Relaxed structures from a DFT study of the gas-phase oxidative addition Pt(CH3)2 + HCl → PtH(CH3)2Cl

They can include metastable forms and fragments. Learned potentials proposed many of the starting structures.

A free molecule (2 C, 1 Cl, 7 H and 1 Pt atoms, singlet), relaxed in ωB97X-D3(BJ):
11
pbc="F F F"
Pt 0.71 -0.652 0.41
C 0.136 -0.343 -1.515
H -0.818 -0.888 -1.601
H -0.015 0.698 -1.831
H 0.886 -0.807 -2.179
C -0.585 0.725 1.074
H -0.835 1.461 0.299
H -1.477 0.169 1.394
H -0.11 1.211 1.939
Cl 0.63 -2.093 2.202
H 1.479 0.519 -0.191

The reactants' complex (2 C, 1 Cl, 7 H and 1 Pt atoms, singlet), relaxed in ωB97X-D3(BJ):
11
pbc="F F F"
Pt -0.749 -0.438 -0.005
C 0.62 -1.203 -1.244
H 1.047 -0.442 -1.918
H 0.119 -1.971 -1.867
H 1.445 -1.691 -0.698
C 0.595 0.818 0.759
H 0.163 1.345 1.626
H 1.49 0.264 1.081
H 0.885 1.553 -0.01
Cl -2.612 0.368 1.471
H -3.002 1.396 0.804
